Relaxed structures from a DFT study of the (213) twin boundary in θ-CuAl2

They can include metastable forms and reference structures, such as a clean host or a free molecule. Learned potentials proposed many of the starting structures, and made any amorphous part.

One form of the boundary (72 Al and 36 Cu atoms), relaxed in r2SCAN:
108
Lattice="4.8752 0 0 -1.1814 12.9011 0 0 0 24.9112" pbc="T T T"
Al 4.3 3.585 0.093
Al 0.578 6.587 0.429
Al 1.913 10.871 0.555
Al 4.278 0.934 0.657
Cu 1.835 0.152 0.779
Cu 0.652 8.907 1.62
Al 1.914 2.482 1.732
Al 3.093 8.178 1.772
Al 3.131 5.485 1.881
Al -0.619 11.053 1.854
Cu 0.683 4.688 2.021
Cu 0.642 0.475 2.815
Al 4.277 2.696 3.043
Al 1.925 12.565 2.961
Al 0.759 7.02 3.25
Al 1.913 9.942 3.675
Cu -0.52 9.265 3.752
Al 1.951 4.252 4.112
Cu 4.384 4.981 4.051
Al 1.9 1.617 4.593
Al 3.115 7.283 4.584
Al -0.461 11.596 4.629
Cu 4.282 0.947 4.819
Al -0.031 3.213 5.989
Cu 3.123 5.274 5.989
Al 0.759 6.099 5.989
Al 0.7 8.773 5.989
Cu 3.125 9.614 5.989
Al 1.909 11.905 5.989
Cu 4.282 0.947 7.159
Al -0.461 11.596 7.35
Al 1.9 1.617 7.385
Al 3.115 7.283 7.394
Al 1.951 4.252 7.867
Cu 4.384 4.981 7.927
Cu -0.52 9.265 8.227
Al 1.913 9.942 8.303
Al 0.759 7.02 8.728
Al 4.277 2.696 8.936
Al 1.925 12.565 9.017
Cu 0.642 0.475 9.163
Cu 0.683 4.688 9.958
Al 3.131 5.485 10.098
Al -0.619 11.053 10.124
Al 1.914 2.482 10.246
Al 3.093 8.178 10.207
Cu 0.652 8.907 10.358
Cu 1.835 0.152 11.199
Al 4.278 0.934 11.322
Al 1.913 10.871 11.424
Al 0.578 6.587 11.549
Al 4.3 3.585 11.885
Cu 1.86 4.343 12.001
Cu 1.834 8.558 12.433
Al -0.606 9.316 12.549
Al 3.116 6.314 12.885
Al 1.781 2.03 13.01
Al -0.585 11.967 13.112
Cu 1.858 12.749 13.235
Cu 3.042 3.994 14.076
Al 0.601 4.723 14.227
Al 1.78 10.42 14.188
Al 4.313 1.848 14.31
Al 0.563 7.416 14.336
Cu 3.011 8.214 14.476
Cu 3.052 12.426 15.271
Al 1.768 0.336 15.417
Al -0.583 10.205 15.498
Al 2.935 5.881 15.706
Al 1.781 2.959 16.131
Cu 4.214 3.636 16.207
Cu -0.691 7.92 16.507
Al 1.743 8.649 16.567
Al 0.579 5.618 17.04
Al 1.794 11.284 17.049
Al 4.155 1.305 17.084
Cu -0.588 11.954 17.275
Al 1.785 0.996 18.445
Cu 0.569 3.288 18.445
Al 2.993 4.128 18.445
Al 2.935 6.802 18.445
Cu 0.571 7.627 18.445
Al 3.725 9.688 18.445
Cu -0.588 11.954 19.615
Al 4.155 1.305 19.805
Al 0.579 5.618 19.85
Al 1.794 11.284 19.841
Al 1.743 8.649 20.322
Cu -0.691 7.92 20.383
Cu 4.214 3.636 20.682
Al 1.781 2.959 20.759
Al 2.935 5.881 21.184
Al -0.583 10.205 21.391
Al 1.768 0.336 21.473
Cu 3.052 12.426 21.619
Cu 3.011 8.214 22.413
Al 4.313 1.848 22.58
Al 0.563 7.416 22.553
Al 0.601 4.723 22.662
Al 1.78 10.42 22.702
Cu 3.042 3.994 22.814
Cu 1.858 12.749 23.655
Al -0.585 11.967 23.777
Al 1.781 2.03 23.879
Al 3.116 6.314 24.005
Al -0.606 9.316 24.341
Cu 1.834 8.558 24.456
Cu 1.86 4.343 24.889

One form of the boundary (72 Al and 36 Cu atoms), relaxed in r2SCAN:
108
Lattice="4.8752 0 0 -1.1814 12.9011 0 0 0 24.911" pbc="T T T"
Al 2.525 12.764 0.027
Al -0.015 2.866 0.363
Cu 2.425 2.107 0.479
Cu 1.269 10.794 0.911
Al 3.709 10.036 1.027
Al 1.169 0.137 1.363
Al 2.504 4.42 1.488
Al 3.688 7.385 1.59
Cu 1.245 6.602 1.713
Cu 1.243 2.456 2.554
Al 3.684 1.728 2.705
Al 1.323 8.932 2.666
Al -0.028 4.603 2.788
Al 2.541 11.936 2.814
Cu 0.092 11.138 2.954
Cu 0.051 6.925 3.749
Al 2.516 6.114 3.895
Al 3.686 9.146 3.976
Al 1.349 0.57 4.184
Al 2.503 3.491 4.609
Cu 0.071 2.814 4.685
Al 1.36 10.702 5.045
Cu 3.794 11.431 4.985
Al 3.706 0.833 5.518
Al 1.309 8.068 5.527
Al 0.13 5.146 5.562
Cu 3.691 7.398 5.752
Al 1.291 2.323 6.923
Cu 3.715 3.163 6.923
Al 2.5 5.454 6.923
Al -0.622 9.664 6.923
Cu 2.532 11.725 6.923
Al 0.168 12.55 6.923
Cu 3.691 7.398 8.093
Al 3.706 0.833 8.328
Al 0.13 5.146 8.283
Al 1.309 8.068 8.319
Al 1.36 10.702 8.8
Cu 3.794 11.431 8.861
Cu 0.071 2.814 9.16
Al 2.503 3.491 9.237
Al 1.349 0.57 9.662
Al 3.686 9.146 9.869
Al 2.516 6.114 9.951
Cu 0.051 6.925 10.097
Cu 0.092 11.138 10.891
Al 2.541 11.936 11.031
Al 3.684 1.728 11.14
Al -0.028 4.603 11.057
Al 1.323 8.932 11.18
Cu 1.243 2.456 11.292
Cu 1.245 6.602 12.133
Al 3.688 7.385 12.255
Al 2.504 4.42 12.357
Al 1.169 0.137 12.482
Al 3.709 10.036 12.818
Cu 1.269 10.794 12.934
Cu 2.425 2.107 13.367
Al -0.015 2.866 13.482
Al 2.525 12.764 13.818
Al 1.19 8.481 13.944
Al 0.006 5.516 14.046
Cu 2.449 6.299 14.168
Cu 2.451 10.445 15.009
Al 2.37 3.969 15.121
Al 3.722 8.298 15.243
Al 0.01 11.173 15.161
Al 1.153 0.966 15.27
Cu 3.601 1.763 15.41
Cu 3.643 5.976 16.204
Al 0.008 3.755 16.432
Al 1.178 6.787 16.35
Al 2.345 12.332 16.639
Al 1.19 9.41 17.064
Cu 3.623 10.087 17.141
Cu -0.1 1.47 17.44
Al 2.333 2.199 17.501
Al 2.384 4.833 17.982
Al 3.564 7.756 18.018
Al -0.012 12.069 17.973
Cu 0.003 5.504 18.208
Al 3.525 0.351 19.378
Cu 1.162 1.176 19.378
Al 4.316 3.237 19.378
Al 1.194 7.447 19.378
Cu -0.022 9.738 19.378
Al 2.403 10.578 19.378
Cu 0.003 5.504 20.548
Al 3.564 7.756 20.739
Al 2.384 4.833 20.774
Al -0.012 12.069 20.783
Cu -0.1 1.47 21.316
Al 2.333 2.199 21.256
Cu 3.623 10.087 21.616
Al 1.19 9.41 21.692
Al 2.345 12.332 22.117
Al 0.008 3.755 22.325
Al 1.178 6.787 22.406
Cu 3.643 5.976 22.552
Cu 3.601 1.763 23.346
Al 1.153 0.966 23.487
Al 3.722 8.298 23.513
Al 2.37 3.969 23.635
Al 0.01 11.173 23.596
Cu 2.451 10.445 23.747
Cu 2.449 6.299 24.588
Al 0.006 5.516 24.71
Al 1.19 8.481 24.813

One form of the boundary (72 Al and 36 Cu atoms), relaxed in r2SCAN:
108
Lattice="4.8752 0 0 -1.1814 12.9011 0 0 0 24.9025" pbc="T T T"
Al 0.015 5.51 0.053
Al 1.191 8.484 0.133
Al 2.529 12.766 0.258
Al -0.004 2.847 0.607
Cu 2.438 2.097 0.733
Cu 1.256 10.804 1.134
Al 3.698 10.055 1.261
Al 1.165 0.135 1.61
Al 2.503 4.417 1.734
Al 3.679 7.391 1.815
Cu 1.243 6.607 1.954
Cu 1.255 2.447 2.812
Al 1.3 8.95 2.883
Al 3.691 1.724 2.957
Al -0.024 4.597 3.03
Al 2.565 11.954 3.03
Cu 0.069 11.148 3.203
Cu 0.021 6.935 3.975
Al 2.514 6.101 4.127
Al 3.644 9.184 4.177
Al 1.338 0.541 4.438
Cu 0.056 2.791 4.937
Al 2.5 3.488 4.856
Al 1.402 10.921 5.211
Cu 3.797 11.4 5.39
Al 1.284 8.071 5.668
Al 3.745 0.729 5.8
Al 0.113 5.158 5.796
Cu 3.679 7.462 5.986
Al 1.268 2.406 7.159
Cu 3.697 3.179 7.159
Al 2.494 5.475 7.159
Al 2.848 9.715 7.159
Cu 0.334 9.885 7.159
Al 0.199 12.64 7.159
Cu 3.679 7.462 8.333
Al 3.745 0.729 8.518
Al 0.113 5.158 8.523
Al 1.284 8.071 8.651
Cu 3.797 11.4 8.929
Al 1.402 10.921 9.108
Cu 0.056 2.791 9.381
Al 2.5 3.488 9.463
Al 1.338 0.541 9.881
Al 3.644 9.184 10.141
Al 2.514 6.101 10.192
Cu 0.021 6.935 10.344
Cu 0.069 11.148 11.116
Al -0.024 4.597 11.289
Al 2.565 11.954 11.288
Al 3.691 1.724 11.362
Al 1.3 8.95 11.435
Cu 1.255 2.447 11.506
Cu 1.243 6.607 12.364
Al 3.679 7.391 12.504
Al 2.503 4.417 12.585
Al 1.165 0.135 12.709
Al 3.698 10.055 13.058
Cu 1.256 10.804 13.184
Cu 2.438 2.097 13.586
Al -0.004 2.847 13.712
Al 2.529 12.766 14.061
Al 1.191 8.484 14.185
Al 0.015 5.51 14.266
Cu 2.451 6.294 14.406
Al 2.394 3.951 15.334
Cu 2.439 10.454 15.263
Al 0.003 11.177 15.408
Al 1.129 0.947 15.482
Al 3.718 8.304 15.481
Cu 3.625 1.753 15.654
Cu 3.673 5.966 16.426
Al 0.05 3.717 16.629
Al 1.18 6.8 16.578
Al 2.356 12.36 16.889
Al 1.194 9.413 17.307
Cu 3.638 10.11 17.388
Al 2.292 1.98 17.662
Cu -0.103 1.501 17.841
Al 2.41 4.831 18.119
Al 3.581 7.743 18.247
Al -0.051 12.172 18.251
Cu 0.015 5.439 18.437
Al 3.495 0.261 19.611
Cu 3.36 3.016 19.611
Al 0.846 3.187 19.611
Al 1.2 7.427 19.611
Cu -0.003 9.722 19.611
Al 2.426 10.495 19.611
Cu 0.015 5.439 20.784
Al 3.581 7.743 20.974
Al -0.051 12.172 20.97
Al 2.41 4.831 21.102
Cu -0.103 1.501 21.38
Al 2.292 1.98 21.559
Cu 3.638 10.11 21.833
Al 1.194 9.413 21.914
Al 2.356 12.36 22.332
Al 0.05 3.717 22.593
Al 1.18 6.8 22.643
Cu 3.673 5.966 22.795
Cu 3.625 1.753 23.567
Al 1.129 0.947 23.74
Al 3.718 8.304 23.74
Al 0.003 11.177 23.813
Al 2.394 3.951 23.887
Cu 2.439 10.454 23.958
Cu 2.451 6.294 24.816

One form of the boundary (144 Al and 72 Cu atoms), relaxed in r2SCAN:
216
Lattice="9.7504 0 0 -1.1814 12.9011 0 0 0 24.8902" pbc="T T T"
Al -0.681 10.909 0.114
Al 4.183 10.909 0.143
Al 1.632 0.975 0.224
Cu 8.931 0.185 0.338
Al 6.495 0.961 0.25
Cu 4.054 0.169 0.385
Cu 7.829 8.92 1.142
Cu 2.948 8.944 1.2
Al 4.146 2.49 1.33
Al 9.036 2.502 1.3
Al 0.537 8.199 1.295
Al 5.403 8.219 1.319
Al 0.561 5.51 1.446
Al 5.423 5.514 1.438
Al 1.647 11.078 1.483
Al 6.537 11.07 1.457
Cu 2.996 4.715 1.59
Cu 7.855 4.723 1.569
Cu 2.813 0.514 2.432
Cu 7.705 0.469 2.415
Al -0.742 12.646 2.48
Al 1.635 2.727 2.627
Al 6.529 2.737 2.568
Al 4.1 12.613 2.587
Al 3.117 7.047 2.82
Al 7.965 7.043 2.78
Al -0.627 9.995 3.09
Al 4.268 9.984 3.227
Cu 6.722 9.3 3.305
Cu 1.815 9.3 3.378
Cu 1.836 5.013 3.597
Cu 6.685 5.026 3.576
Al 4.271 4.173 3.708
Al 9.135 4.281 3.682
Al 0.567 7.218 4.09
Al 8.826 1.691 4.163
Al 5.489 7.304 4.15
Al 3.928 1.579 4.305
Al 7.097 11.65 4.285
Al 1.72 11.743 4.294
Cu 6.352 1.039 4.409
Cu 1.377 0.971 4.462
Al 2.144 3.246 5.54
Al 7.053 3.244 5.539
Al 3.164 6.047 5.541
Al 8.03 6.072 5.544
Al 7.939 8.736 5.517
Cu 5.592 9.618 5.546
Al 4.396 11.838 5.502
Cu 0.627 5.268 5.57
Cu 5.518 5.272 5.553
Al 3.264 8.69 5.552
Al 0.712 9.569 5.574
Cu -0.349 11.83 6.002
Cu 2.353 0.935 6.596
Cu 7.114 0.854 6.616
Al -0.124 1.407 6.71
Al 4.757 1.549 6.874
Al 7.072 11.502 6.931
Al 5.619 7.251 6.97
Al 2.176 11.561 6.977
Al 0.73 7.169 7.054
Al 9.332 4.054 7.374
Al 4.452 4.158 7.397
Cu 2.018 4.919 7.47
Cu 6.897 4.92 7.461
Cu 1.985 9.209 7.769
Cu 6.865 9.209 7.813
Al 4.439 9.91 7.876
Al -0.471 9.935 7.977
Al 3.275 6.967 8.291
Al 8.116 6.965 8.307
Al 2.028 2.621 8.462
Al 6.91 2.613 8.463
Al 4.616 12.535 8.57
Al -0.234 12.595 8.568
Cu 3.349 0.472 8.721
Cu 8.22 0.457 8.678
Cu 3.241 4.637 9.5
Cu 8.118 4.629 9.474
Al 0.796 5.424 9.607
Al 5.68 5.424 9.626
Al 2.013 11.04 9.706
Al 6.862 11.037 9.692
Al 9.424 2.445 9.777
Al 4.561 2.457 9.798
Al 0.783 8.128 9.786
Al 5.646 8.126 9.78
Cu 3.215 8.867 9.913
Cu 8.08 8.859 9.937
Cu 9.356 0.122 10.745
Cu 4.488 0.129 10.784
Al 2.062 0.912 10.883
Al 6.934 0.897 10.872
Al -0.354 10.829 10.968
Al 4.524 10.839 10.994
Al 3.161 6.545 11.096
Al 8.014 6.531 11.102
Al 1.994 3.548 11.421
Al 6.867 3.545 11.427
Cu 9.302 4.305 11.521
Cu 4.436 4.3 11.552
Cu -0.471 8.518 11.988
Cu 4.41 8.532 11.988
Al 1.968 9.288 12.098
Al 6.839 9.285 12.11
Al 0.814 6.285 12.405
Al 5.68 6.279 12.441
Al 4.386 1.992 12.588
Al 9.25 1.992 12.559
Al 2.074 11.94 12.695
Al 6.937 11.926 12.669
Cu -0.362 12.716 12.783
Cu 4.515 12.732 12.83
Cu 0.74 3.981 13.587
Cu 5.621 3.958 13.645
Al 8.032 4.702 13.74
Al -0.467 10.399 13.745
Al 3.166 4.682 13.764
Al 4.423 10.412 13.776
Al 2.032 1.831 13.902
Al 6.922 1.823 13.928
Al 3.146 7.387 13.884
Al 8.008 7.392 13.891
Cu 0.714 8.178 14.014
Cu 5.573 8.186 14.035
Al 9.311 0.256 14.925
Cu 0.864 12.432 14.86
Cu 5.757 12.387 14.877
Al 4.469 0.288 15.033
Al 2.04 10.165 15.013
Al 6.934 10.174 15.072
Al 0.605 5.858 15.225
Al 5.452 5.854 15.265
Al 9.196 2.906 15.536
Al 4.301 2.917 15.672
Cu 1.848 3.601 15.75
Cu 6.754 3.601 15.823
Cu 1.884 7.876 16.021
Cu 6.734 7.888 16.042
Al -0.566 8.621 16.127
Al 4.298 8.729 16.153
Al 8.002 5.683 16.536
Al 3.08 5.597 16.596
Al -0.257 11.21 16.608
Al 6.849 1.158 16.739
Al 1.472 1.252 16.731
Al 4.641 11.322 16.75
Cu 2.217 11.862 16.854
Cu 7.192 11.93 16.907
Al 4.174 1.063 17.947
Cu 2.977 3.283 17.991
Al 7.858 3.332 18.019
Al 0.63 4.165 17.962
Al 5.305 4.211 17.997
Al 0.539 6.829 17.989
Al 5.405 6.854 17.986
Cu 3.051 7.629 17.998
Cu 7.942 7.633 18.015
Al 1.516 9.657 17.984
Al 6.425 9.655 17.985
Cu 8.918 1.071 18.447
Cu 6.216 11.966 19.041
Cu 1.455 12.047 19.061
Al 8.693 11.494 19.155
Al 3.812 11.352 19.319
Al 6.393 1.34 19.422
Al 1.497 1.399 19.376
Al 2.95 5.651 19.415
Al 7.839 5.732 19.499
Al 4.118 8.743 19.842
Al -0.763 8.848 19.82
Cu 1.672 7.981 19.906
Cu 6.551 7.982 19.915
Cu 6.584 3.692 20.214
Al 4.131 2.991 20.321
Cu 1.704 3.692 20.259
Al 9.04 2.966 20.422
Al 5.294 5.934 20.736
Al 0.453 5.936 20.752
Al 1.66 10.288 20.908
Al 6.541 10.28 20.907
Al 8.803 0.306 21.013
Al 3.953 0.366 21.015
Cu 0.349 12.444 21.124
Cu 5.22 12.429 21.166
Cu 0.451 8.272 21.919
Cu 5.328 8.264 21.945
Al 1.707 1.864 22.137
Al 2.889 7.477 22.072
Al 7.773 7.477 22.052
Al 6.556 1.861 22.152
Al 2.923 4.775 22.225
Al 7.786 4.773 22.231
Al 4.009 10.444 22.244
Al -0.855 10.456 22.222
Cu 0.489 4.042 22.382
Cu 5.354 4.034 22.358
Cu -0.787 12.779 23.19
Cu 4.082 12.772 23.229
Al 1.635 12.004 23.317
Al 6.507 11.989 23.328
Al 4.045 2.062 23.439
Al 8.923 2.072 23.413
Al 0.555 6.371 23.547
Al 5.408 6.356 23.541
Al 1.702 9.357 23.873
Al 6.575 9.353 23.866
Cu -0.733 8.596 23.966
Cu 4.133 8.601 23.997
Cu 4.16 4.369 24.433
Cu 9.04 4.383 24.434
Al 6.601 3.613 24.543
Al 1.73 3.617 24.555
Al 2.889 6.622 24.886
Al 7.755 6.616 24.85

One form of the boundary (72 Al and 36 Cu atoms), relaxed in r2SCAN:
108
Lattice="4.8752 0 0 -1.1814 12.9011 0 0 0 24.8409" pbc="T T T"
Cu 3.081 9.072 0.074
Al 4.367 2.647 0.211
Al 0.646 8.355 0.224
Al 0.681 5.663 0.306
Al 1.829 11.218 0.37
Cu 3.117 4.858 0.458
Cu 3.139 0.64 1.336
Al 1.865 2.845 1.478
Al -0.468 12.729 1.491
Al 3.2 7.188 1.707
Cu 1.917 9.408 2.224
Al -0.521 10.085 2.153
Al 4.365 4.42 2.543
Cu 1.911 5.183 2.45
Al 0.678 7.409 3.046
Al 4.45 1.833 3.123
Al 2.017 11.731 3.17
Cu 1.952 1.073 3.376
Al 2.205 3.419 4.237
Cu 0.652 5.378 4.444
Al 3.141 8.853 4.426
Al 3.177 6.157 4.465
Cu 0.686 9.689 4.472
Al -0.481 12.044 4.53
Cu 0.785 1.638 5.447
Al 3.3 1.199 5.474
Al 0.633 7.302 5.85
Al 2.042 11.411 5.881
Al 4.435 3.855 6.115
Cu 1.983 4.838 6.307
Cu 1.926 9.165 6.713
Al -0.509 9.955 6.813
Al 3.171 6.901 7.178
Al -0.629 12.691 7.362
Al 1.848 2.577 7.501
Cu 2.964 0.317 7.636
Cu 3.197 4.523 8.303
Al 0.718 5.286 8.451
Al 0.658 7.997 8.637
Al 1.777 10.925 8.623
Al 4.327 2.3 8.698
Cu 3.093 8.777 8.803
Cu 4.237 0.006 9.659
Al 1.797 0.774 9.79
Al -0.556 10.74 9.882
Al 3.036 6.408 9.951
Al 1.88 3.447 10.298
Cu 4.308 4.191 10.411
Cu -0.595 8.391 10.846
Al 1.832 9.168 10.977
Al 0.697 6.145 11.282
Al 4.196 1.884 11.462
Al 1.819 11.827 11.582
Cu -0.614 12.602 11.705
Cu 0.613 3.829 12.494
Al 3.048 4.546 12.644
Al -0.673 10.254 12.631
Al 3.013 7.238 12.727
Al 1.865 1.684 12.79
Cu 0.576 8.044 12.879
Cu 0.555 12.261 13.757
Al 4.162 0.172 13.911
Al 1.829 10.056 13.898
Al 0.494 5.713 14.128
Al 4.215 2.816 14.574
Cu 1.777 3.493 14.644
Cu 1.783 7.718 14.871
Al -0.671 8.481 14.964
Al 3.016 5.492 15.466
Al -0.756 11.068 15.544
Al 1.677 1.17 15.59
Cu 1.742 11.828 15.796
Al 1.489 9.482 16.657
Al 0.553 4.048 16.846
Cu 3.008 3.212 16.892
Al 0.517 6.744 16.886
Cu 3.041 7.523 16.864
Al 4.175 0.857 16.951
Cu 2.909 11.263 17.868
Al 0.394 11.702 17.894
Al 1.652 1.49 18.302
Al 3.061 5.599 18.271
Al -0.742 9.046 18.535
Cu 1.711 8.063 18.727
Cu 1.768 3.736 19.133
Al 4.203 2.947 19.234
Al 0.522 6 19.598
Al 4.323 0.21 19.783
Al 1.846 10.324 19.921
Cu 0.73 12.585 20.056
Cu 0.497 8.378 20.724
Al 2.976 7.615 20.872
Al 1.917 1.976 21.044
Al 3.036 4.904 21.057
Al -0.633 10.601 21.118
Cu 0.601 4.124 21.224
Cu -0.543 12.895 22.079
Al 1.897 12.127 22.21
Al 4.25 2.161 22.303
Al 0.657 6.493 22.372
Al 1.814 9.454 22.718
Cu -0.614 8.71 22.832
Cu 4.289 4.51 23.266
Al 1.862 3.733 23.398
Al 2.997 6.756 23.703
Al -0.502 11.017 23.883
Al 1.874 1.074 24.002
Cu 4.308 0.299 24.126

The cleaved cell (72 Al and 36 Cu atoms), relaxed in r2SCAN:
108
Lattice="4.8752 0 0 -1.1814 12.9011 0 0 0 37.9112" pbc="T T F"
Al 0.736 3.441 7.141
Cu 3.033 5.186 7.122
Al 0.793 6.254 7.353
Al 0.713 8.982 7.58
Cu 3.27 2.895 7.69
Cu 3.12 9.516 7.748
Al 1.906 11.592 7.66
Al 1.844 1.085 8.313
Cu 4.291 0.766 8.359
Al 3.16 7.162 8.643
Al -0.507 11.478 8.687
Cu -0.434 4.937 9.132
Al 2.019 4.263 9.314
Cu -0.531 9.127 9.794
Al 1.926 9.902 9.963
Al 4.317 2.626 10.123
Al 0.805 6.921 10.169
Al 1.956 12.609 10.419
Cu 0.685 0.472 10.485
Cu 0.676 4.616 11.325
Al 3.174 5.411 11.442
Al -0.572 11.045 11.513
Al 1.981 2.452 11.574
Al 3.111 8.054 11.725
Cu 0.669 8.821 11.846
Cu 1.85 0.142 12.585
Al 4.304 0.925 12.676
Al 1.947 10.845 12.832
Al 0.611 6.514 12.979
Al 4.318 3.551 13.258
Cu 1.884 4.311 13.386
Cu 1.852 8.525 13.893
Al -0.59 9.274 13.996
Al 3.136 6.29 14.291
Al 1.801 2.004 14.376
Al -0.563 11.945 14.496
Cu 1.882 12.732 14.627
Cu 3.055 3.971 15.465
Al 0.612 4.693 15.614
Al 1.794 10.403 15.614
Al 4.335 1.833 15.714
Al 0.581 7.374 15.784
Cu 3.028 8.183 15.917
Cu 3.072 12.411 16.669
Al 1.789 0.328 16.818
Al -0.564 10.194 16.927
Al 2.947 5.85 17.122
Al 1.784 2.946 17.546
Cu 4.217 3.62 17.608
Cu -0.679 7.9 17.936
Al 1.751 8.648 18.001
Al 4.151 1.29 18.5
Al 0.583 5.596 18.467
Al 1.828 11.284 18.468
Cu -0.556 11.955 18.685
Al 1.773 1.006 19.873
Cu 0.555 3.286 19.873
Al 2.986 4.12 19.869
Al 2.934 6.788 19.869
Cu 0.576 7.615 19.871
Al 3.744 9.681 19.864
Cu -0.632 11.964 21.028
Al 4.132 1.321 21.237
Al 0.56 5.608 21.284
Al 1.751 11.277 21.255
Al 1.734 8.644 21.742
Cu -0.699 7.902 21.802
Al 1.764 2.971 22.204
Cu 4.196 3.642 22.151
Al 2.913 5.863 22.623
Al -0.61 10.201 22.792
Al 1.741 0.342 22.884
Cu 3.023 12.426 23.033
Cu 3.004 8.19 23.823
Al 4.288 1.846 24.028
Al 0.554 7.379 23.969
Al 1.769 10.417 24.115
Al 0.584 4.704 24.162
Cu 3.027 3.996 24.305
Cu 1.83 12.758 25.065
Al -0.608 11.992 25.207
Al 1.751 2.027 25.315
Al 3.12 6.305 25.463
Al -0.616 9.322 25.714
Cu 1.814 8.54 25.841
Cu 1.853 4.34 26.391
Al 4.298 3.563 26.529
Al 0.578 6.546 26.813
Al 1.886 10.878 26.877
Al 4.258 0.891 27.038
Cu 1.801 0.151 27.132
Cu 0.636 8.888 27.892
Al 1.897 2.449 28.042
Al 3.094 8.142 27.985
Al -0.664 11.073 28.121
Al 3.126 5.429 28.328
Cu 0.686 4.661 28.495
Cu 0.62 0.51 29.316
Al 1.95 12.646 29.329
Al 4.234 2.694 29.429
Al 0.701 7.037 29.637
Al 1.942 9.92 29.854
Cu -0.561 9.237 30.003
Cu 4.308 5.031 30.533
Al 1.877 2.058 30.747
Al 3.108 7.199 30.669
Al 1.896 4.748 30.79
Al -0.103 11.489 30.778

The cleaved cell (72 Al and 36 Cu atoms), relaxed in r2SCAN:
108
Lattice="4.8752 0 0 -1.1814 12.9011 0 0 0 37.9112" pbc="T T F"
Al 3.108 0.121 6.976
Al 1.135 6.892 6.983
Cu 0.644 0.459 7.142
Al 4.33 2.662 7.15
Cu 0.69 4.67 7.841
Al 3.177 5.336 7.977
Al 1.932 2.477 8.142
Al 3.18 8.166 8.226
Al -0.554 11.065 8.169
Cu 0.676 8.863 8.317
Cu 1.884 0.156 9.22
Al 4.339 0.907 9.376
Al 1.945 10.824 9.386
Al 0.547 6.489 9.614
Al 4.335 3.579 9.878
Cu 1.877 4.293 9.971
Cu 1.86 8.489 10.437
Al -0.569 9.238 10.532
Al 3.109 6.268 10.885
Al 1.815 1.991 10.979
Al -0.541 11.886 11.069
Cu 1.898 12.7 11.249
Cu 3.055 3.961 12.073
Al 0.615 4.689 12.192
Al 1.821 10.378 12.183
Al 4.35 1.826 12.316
Al 0.591 7.382 12.346
Cu 3.038 8.181 12.493
Cu 3.108 12.4 13.261
Al 1.811 0.332 13.398
Al -0.543 10.186 13.519
Al 2.949 5.854 13.704
Al 1.798 2.957 14.144
Cu 4.23 3.625 14.21
Cu -0.663 7.897 14.512
Al 1.772 8.655 14.571
Al 4.168 1.282 15.101
Al 0.584 5.614 15.05
Al 1.853 11.288 15.051
Cu -0.529 11.956 15.271
Cu 0.595 7.633 16.448
Al 1.79 1.025 16.457
Cu 0.576 3.305 16.456
Al 3.011 4.145 16.464
Al 2.958 6.808 16.457
Al 3.752 9.707 16.454
Cu -0.617 12.008 17.615
Al 4.14 1.356 17.836
Al 1.772 11.324 17.849
Al 0.584 5.635 17.866
Al 1.753 8.683 18.317
Cu -0.674 7.948 18.381
Cu 4.218 3.673 18.729
Al 1.784 3.006 18.798
Al 2.95 5.9 19.21
Al -0.584 10.246 19.381
Al 1.758 0.38 19.494
Cu 3.045 12.465 19.64
Cu 3.024 8.242 20.399
Al 0.577 7.442 20.55
Al 4.321 1.893 20.618
Al 0.604 4.755 20.73
Al 1.783 10.461 20.699
Cu 3.046 4.032 20.887
Cu 1.854 12.798 21.682
Al -0.583 12.024 21.816
Al 1.779 2.078 21.959
Al 3.126 6.352 22.031
Al -0.585 9.358 22.301
Cu 1.855 8.592 22.43
Cu 1.869 4.395 22.974
Al 4.309 3.622 23.089
Al 0.596 6.601 23.361
Al 1.917 10.929 23.469
Al 4.277 0.972 23.637
Cu 1.833 0.221 23.748
Cu 0.678 8.922 24.472
Al 3.118 8.153 24.596
Al -0.598 11.12 24.704
Al 1.91 2.536 24.754
Cu 0.687 4.735 25.045
Al 3.12 5.479 24.95
Cu 0.642 0.579 25.849
Al 4.256 2.748 25.987
Al 1.901 12.726 25.962
Al 0.785 7.041 26.192
Al 1.937 10.015 26.395
Cu -0.5 9.226 26.526
Cu 4.384 5.079 27.123
Al 1.956 4.322 27.261
Al -0.529 11.541 27.391
Al 3.111 7.235 27.522
Al 1.863 1.661 27.861
Cu 4.336 0.798 28.023
Al 4.286 3.171 28.619
Cu 3.193 9.6 28.601
Al 0.845 8.679 28.701
Al 1.752 11.726 28.747
Cu 3.222 5.438 29.337
Al 0.782 5.921 29.265
Cu 2.998 1.227 30.06
Al -0.717 11.934 30.08
Al 3.668 7.628 30.242
Al 2.077 3.594 30.326
Al 0.534 1.569 30.579
Cu -0.314 3.912 30.814
Cu -0.142 9.71 30.818
Al 2.266 9.936 30.935
